Relaxed surfaces of TlBaLaSc2S4Se2 (P-1)

Miller indices refer to the conventional cell with roughly a = 8.3 Å, b = 8.3 Å, c = 8.3 Å, alpha = 93.2°, beta = 93.2°, gamma = 93.2°. A slab's termination, or an adsorbate's site, needn't be the most stable one. Unless it was free, the lattice is the bulk crystal's, which may come from another functional.

A (01-1) slab (4 Ba, 4 La, 16 S, 8 Sc, 8 Se and 4 Tl atoms), relaxed in r2SCAN:
44
Lattice="8.1788 0 0 1.1652 11.5642 0 0 0 26.0564" pbc="T T F"
Se 8.28 7.291 7.949
Se 6.52 10.268 7.929
Ba 5.941 5.052 8.17
Tl 2.984 8.514 8.593
La 7.262 0.884 8.652
S 0.36 3.489 8.728
S 4.72 2.198 8.802
S 1.681 0.242 9.441
S 3.269 5.35 9.398
Sc 0.888 5.826 9.949
Sc 5.292 11.457 9.904
Sc 2.531 2.908 9.989
Sc 7.287 8.693 10.035
S 6.752 6.303 10.978
S 7.867 11.089 10.994
S 4.905 9.317 11.195
S 1.363 8.086 11.307
Tl 6.722 2.889 11.604
Se 3.506 1.38 12.046
Se 1.374 4.316 12.124
Ba 3.999 6.47 12.27
La 2.365 10.76 12.284
La 8.098 6.46 13.773
Ba 6.465 10.75 13.786
Se 7.924 1.34 13.933
Se 5.792 4.275 14.01
Tl 2.576 2.766 14.452
S 0.921 9.134 14.749
S 5.559 7.903 14.861
S 2.596 6.131 15.062
S 3.712 10.917 15.078
Sc 3.177 8.527 16.021
Sc 6.767 2.748 16.068
Sc 1.397 11.394 16.107
Sc 5.172 5.763 16.152
S 7.618 5.414 16.616
S 6.029 0.306 16.659
S 0.76 2.167 17.329
S 4.578 3.458 17.254
La 2.036 4.772 17.405
Tl 7.479 8.706 17.464
Ba 3.357 0.604 17.886
Se 3.944 6.952 18.127
Se 2.183 9.929 18.107

A (1-10) slab (4 Ba, 4 La, 16 S, 8 Sc, 8 Se and 4 Tl atoms), relaxed in r2SCAN:
44
Lattice="8.2696 0 0 0.8887 11.3333 0 0 0 26.3848" pbc="T T F"
Tl 7.435 6.366 7.998
S 7.329 1.476 8.259
S 4.956 3.943 8.322
La 6.104 10.773 8.485
Ba 2.036 3.031 8.816
Se 8.58 9.18 8.849
S 5.047 8.14 9.037
Se 2.003 6.158 9.364
S 3.433 11.259 9.383
Sc 0.08 0.094 10.117
Sc 4.478 5.696 10.056
Sc 2.793 8.567 10.135
Sc 6.219 2.838 10.184
S 5.702 0.332 11.025
Se 6.926 5.301 11.011
Se 0.504 2.245 11.527
S 4.058 3.439 11.55
Ba 6.85 8.55 11.771
S 1.748 9.935 12.024
S 3.984 7.136 12.176
Tl 1.378 5.131 12.432
La 3.101 0.812 12.562
La 5.304 4.97 13.822
Tl 7.027 0.65 13.953
S 5.31 9.979 14.208
S 7.546 7.18 14.361
Ba 2.443 8.564 14.614
S 4.348 2.342 14.835
Se 7.902 3.537 14.858
Se 1.479 0.48 15.374
S 2.704 5.45 15.36
Sc 2.186 2.944 16.201
Sc 6.501 8.547 16.25
Sc 3.927 0.085 16.329
Sc 8.325 5.687 16.268
S 5.861 5.855 17.002
Se 7.291 10.957 17.021
S 4.247 8.975 17.348
Se 0.714 7.935 17.536
Ba 6.369 2.751 17.569
La 3.19 6.342 17.9
S 3.449 1.839 18.063
S 1.077 4.306 18.125
Tl 1.859 10.748 18.387

A (001) slab (4 Ba, 4 La, 16 S, 8 Sc, 8 Se and 4 Tl atoms), relaxed in r2SCAN with the first 22 atoms held:
44
Lattice="8.1788 0 0 -0.4036 8.2934 0 0 0 32.4473" pbc="T T F"
La 7.877 5.955 12.176
S 3.252 1.455 12.552
S 5.266 4.691 13.006
Sc 2.745 3.888 13.161
S 0.225 3.086 13.316
S 2.239 6.322 13.77
La 5.792 1.822 14.146
S 6.685 7.358 14.716
Ba 1.62 0.699 15.237
Sc 4.512 5.941 15.188
Se 3.474 3.458 15.643
Tl 0.34 4.941 16.133
S 3.922 8.189 16.315
Se 7.255 2.179 16.84
Sc 6.252 7.949 17.277
Se 5.653 5.426 17.715
S 0.403 7.709 18.24
Tl 4.389 2.664 18.422
Se 1.255 4.147 18.912
Ba 3.109 6.905 19.318
Sc 0.217 1.664 19.366
S 6.223 0.247 19.839
Tl 0.701 4.944 7.904
Se 7.938 2.228 8.59
Se 6.255 5.787 9.345
Sc 7.169 8.169 9.33
Tl 5.112 2.97 9.98
S 1.158 7.805 10.217
Se 2.006 4.325 10.576
Sc 1.015 1.903 11.175
Ba 3.859 7.037 11.253
S 6.859 0.512 11.584
La 7.119 5.745 20.539
S 2.532 1.285 20.778
S 4.529 4.521 21.003
Sc 2.038 3.704 21.521
S 7.748 2.817 21.704
S 1.547 6.124 21.975
La 5.054 1.49 22.334
S 6.189 7.088 22.847
Sc 3.905 5.913 23.149
Ba 1.055 0.427 23.474
Se 3.159 3.427 23.934
S 3.435 8.076 24.226
